Relaxed surfaces of TiScCN (R3m)

Miller indices refer to the conventional cell with roughly a = 3.1 Å, c = 15.3 Å. A slab's termination, or an adsorbate's site, needn't be the most stable one. Unless it was free, the lattice is the bulk crystal's, which may come from another functional.

A (10-14) slab (4 C, 4 N, 4 Sc and 4 Ti atoms), relaxed in r2SCAN with the first 8 atoms held:
16
Lattice="3.1155 0 0 0 6.276 0 0 0 21.6289" pbc="T T F"
N 0 0.211 6.246
Sc 1.558 4.885 6.229
C 0 3.161 6.298
Ti 1.558 1.742 6.404
Sc 0 0.162 8.429
N 1.558 1.757 8.411
Ti 0 3.296 8.431
C 1.558 4.757 8.507
N 0 3.302 10.627
Ti 1.558 4.829 10.645
C 0 0.032 10.702
Sc 1.558 1.721 10.656
Ti 0 0.095 12.739
N 1.558 4.83 12.777
C 1.558 1.546 12.906
Sc 0 3.261 12.865

A (10-14) slab (4 C, 4 N, 4 Sc and 4 Ti atoms), relaxed in r2SCAN with the first 8 atoms held:
16
Lattice="3.1155 0 0 0 6.276 0 0 0 21.6289" pbc="T T F"
C 1.558 1.546 6.226
Sc 0 3.26 6.276
N 1.558 4.83 6.349
Ti 0 0.096 6.381
C 0 0.027 8.411
Sc 1.558 1.709 8.489
N 0 3.303 8.507
Ti 1.558 4.843 8.487
C 1.558 4.757 10.648
Sc 0 0.13 10.68
N 1.558 1.754 10.738
Ti 0 3.332 10.689
Ti 1.558 1.742 12.712
C 0 3.169 12.828
N 0 0.21 12.878
Sc 1.558 4.89 12.918

A (10-14) slab with H added as an adsorbate (8 C, 1 H, 8 N, 8 Sc and 8 Ti atoms), relaxed in r2SCAN with the first 16 atoms held:
33
Lattice="6.231 0 0 0 6.276 0 0 0 21.6289" pbc="T T F"
N 0 0.211 6.246
N 3.115 0.211 6.246
Sc 1.558 4.885 6.229
Sc 4.673 4.885 6.229
C 0 3.161 6.298
C 3.115 3.161 6.298
Ti 1.558 1.742 6.404
Ti 4.673 1.742 6.404
Sc 0 0.162 8.429
Sc 3.115 0.162 8.429
N 1.558 1.757 8.411
N 4.673 1.757 8.411
Ti 0 3.296 8.431
Ti 3.115 3.296 8.431
C 1.558 4.757 8.507
C 4.673 4.757 8.507
Sc 4.673 1.711 10.643
N 0 3.299 10.643
N 3.115 3.299 10.643
Ti 1.558 4.815 10.633
Ti 4.673 4.811 10.591
C 0.002 0.035 10.718
C 3.114 0.035 10.718
Sc 1.558 1.714 10.672
Ti 3.163 0.049 12.714
Ti 6.183 0.049 12.714
Sc 3.136 3.27 12.839
Sc 6.211 3.27 12.839
N 1.558 4.837 12.793
N 4.673 4.855 12.807
C 4.673 1.551 12.912
C 1.558 1.577 12.976
H 1.558 1.796 14.075

A (10-14) slab with H added as an adsorbate (8 C, 1 H, 8 N, 8 Sc and 8 Ti atoms), relaxed in r2SCAN with the first 16 atoms held:
33
Lattice="6.231 0 0 0 6.276 0 0 0 21.6289" pbc="T T F"
C 1.558 1.546 6.226
C 4.673 1.546 6.226
Sc 0 3.26 6.276
Sc 3.115 3.26 6.276
N 1.558 4.83 6.349
N 4.673 4.83 6.349
Ti 0 0.096 6.381
Ti 3.115 0.096 6.381
C 0 0.027 8.411
C 3.115 0.027 8.411
Sc 1.558 1.709 8.489
Sc 4.673 1.709 8.489
N 0 3.303 8.507
N 3.115 3.303 8.507
Ti 1.558 4.843 8.487
Ti 4.673 4.843 8.487
Sc 3.115 0.113 10.65
Ti 0 3.345 10.643
Sc 0 0.126 10.676
Ti 3.115 3.318 10.668
C 1.553 4.747 10.658
C 4.678 4.747 10.658
N 1.555 1.755 10.753
N 4.676 1.755 10.753
Ti 1.604 1.698 12.7
Ti 4.627 1.698 12.7
N 0 0.205 12.887
N 3.115 0.226 12.879
C 0 3.175 12.937
C 3.115 3.162 12.856
Sc 1.572 4.887 12.892
Sc 4.659 4.887 12.892
H 0 3.526 14.005
